Relaxed crystal structures

TlVS2 (Amm2), relaxed in r2SCAN:
{"group": "Amm2", "cell": {"a": 8.388, "b": 3.295, "c": 5.738}, "sites": [["Tl", "2a", 0, 0, 0], ["V", "2b", 0.5, 0, 0.0977], ["S", "4c", 0.3286, 0, 0.4312]]}
